Relaxed structures from a DFT study of these cases:
- dissolved Al in IrO2 (P42/mnm)
- interstitial Al in IrO2 (P42/mnm)
- Al on Ir's site in IrO2 (P42/mnm)
- Al on O's site in IrO2 (P42/mnm)
- Al migration by the interstitial mechanism in IrO2 (P42/mnm)
- Al migration by the vacancy mechanism in IrO2 (P42/mnm)

They can include metastable forms and reference structures, such as a clean host or a free molecule. Learned potentials proposed many of the starting structures, and made any amorphous part.

The perfect supercell (48 Ir and 96 O atoms), relaxed in r2SCAN:
144
Lattice="8.9764 8.9764 0 -8.9764 8.9764 0 0 8.9764 9.4845" pbc="T T T"
O 0.855 3.63 1.579
O -0.864 5.349 1.579
O 3.624 5.349 1.579
Ir -2.249 6.734 1.579
Ir 2.24 6.734 1.579
O -3.633 8.118 1.579
O 0.855 8.118 1.579
O 5.343 8.118 1.579
O -5.352 9.837 1.579
O -0.864 9.837 1.579
O 3.625 9.837 1.579
O 8.113 9.837 1.579
Ir -6.737 11.222 1.579
Ir -2.249 11.222 1.579
Ir 2.24 11.222 1.579
Ir 6.728 11.222 1.579
O -3.633 12.606 1.579
O 0.855 12.606 1.579
O 5.343 12.606 1.579
O -0.864 14.325 1.579
O 3.625 14.326 1.579
Ir -2.248 15.71 1.579
Ir 2.24 15.71 1.579
O 0.855 17.094 1.579
Ir -0.004 4.489 3.16
O 1.38 5.874 3.16
O -1.389 7.593 3.16
O 3.099 7.593 3.16
Ir -4.493 8.978 3.16
Ir -0.004 8.978 3.16
Ir 4.484 8.978 3.16
O -3.108 10.362 3.16
O 1.38 10.362 3.16
O 5.869 10.362 3.16
O -5.877 12.082 3.16
O -1.389 12.081 3.16
O 3.099 12.081 3.16
O 7.587 12.081 3.16
Ir -4.493 13.466 3.16
Ir -0.004 13.466 3.16
Ir 4.484 13.466 3.16
O -3.108 14.85 3.16
O 1.38 14.85 3.16
O 5.869 14.85 3.16
O -1.389 16.57 3.16
O 3.099 16.57 3.16
Ir -0.004 17.954 3.16
O 1.38 19.339 3.16
O -0.864 5.349 4.741
Ir -2.248 6.733 4.741
Ir 2.24 6.734 4.741
O 0.855 8.118 4.741
O -5.352 9.837 4.741
O -0.864 9.837 4.741
O 3.624 9.837 4.741
Ir -6.737 11.222 4.741
Ir -2.248 11.222 4.741
Ir 2.24 11.222 4.741
Ir 6.728 11.222 4.741
O -3.633 12.606 4.741
O 0.855 12.606 4.741
O 5.343 12.606 4.741
O -5.352 14.326 4.741
O -0.864 14.326 4.741
O 3.624 14.325 4.741
Ir -2.248 15.71 4.741
Ir 2.24 15.71 4.741
O -3.633 17.095 4.741
O 0.855 17.095 4.741
O 5.343 17.094 4.741
O -0.864 18.814 4.741
O 0.855 21.583 4.741
O -1.389 7.593 6.321
Ir -0.004 8.978 6.321
O -3.108 10.362 6.321
O 1.38 10.362 6.321
O -5.877 12.081 6.321
O -1.389 12.082 6.321
O 3.099 12.081 6.321
Ir -4.493 13.466 6.321
Ir -0.004 13.466 6.321
Ir 4.484 13.466 6.321
O -7.596 14.85 6.321
O -3.108 14.851 6.321
O 1.38 14.85 6.321
O 5.869 14.85 6.321
O -5.877 16.57 6.321
O -1.389 16.57 6.321
O 3.099 16.57 6.321
Ir -4.493 17.954 6.321
Ir -0.004 17.954 6.321
Ir 4.484 17.954 6.321
O -3.108 19.339 6.321
O 1.381 19.338 6.321
O -1.389 21.058 6.321
Ir -0.004 22.442 6.321
O -0.864 9.837 7.902
Ir -2.248 11.222 7.902
Ir 2.24 11.222 7.902
O -3.633 12.606 7.902
O 0.855 12.606 7.902
O -5.352 14.325 7.902
O -0.864 14.326 7.902
O 3.624 14.326 7.902
Ir -6.737 15.71 7.902
Ir -2.249 15.71 7.902
Ir 2.24 15.71 7.902
Ir 6.728 15.71 7.902
O -8.121 17.094 7.902
O -3.633 17.094 7.902
O 0.855 17.094 7.902
O 5.343 17.095 7.902
O -5.352 18.814 7.902
O -0.864 18.814 7.902
O 3.625 18.814 7.902
Ir -2.248 20.198 7.902
Ir 2.24 20.198 7.902
O -3.633 21.583 7.902
O 0.855 21.582 7.902
O -0.864 23.302 7.902
Ir -0.004 8.978 9.483
O 1.38 10.362 9.483
O -1.389 12.082 9.483
O 3.099 12.082 9.483
Ir -4.493 13.466 9.483
Ir -0.004 13.466 9.483
Ir 4.484 13.466 9.483
O -3.108 14.85 9.483
O 1.38 14.85 9.483
O 5.868 14.85 9.483
O -5.877 16.57 9.483
O -1.389 16.57 9.483
O 3.099 16.57 9.483
O 7.587 16.57 9.483
Ir -4.493 17.954 9.483
Ir -0.004 17.954 9.483
Ir 4.484 17.954 9.483
O -3.108 19.339 9.483
O 1.38 19.338 9.483
O 5.869 19.339 9.483
O -1.389 21.058 9.483
O 3.099 21.058 9.483
Ir -0.004 22.442 9.483
O 1.38 23.827 9.483
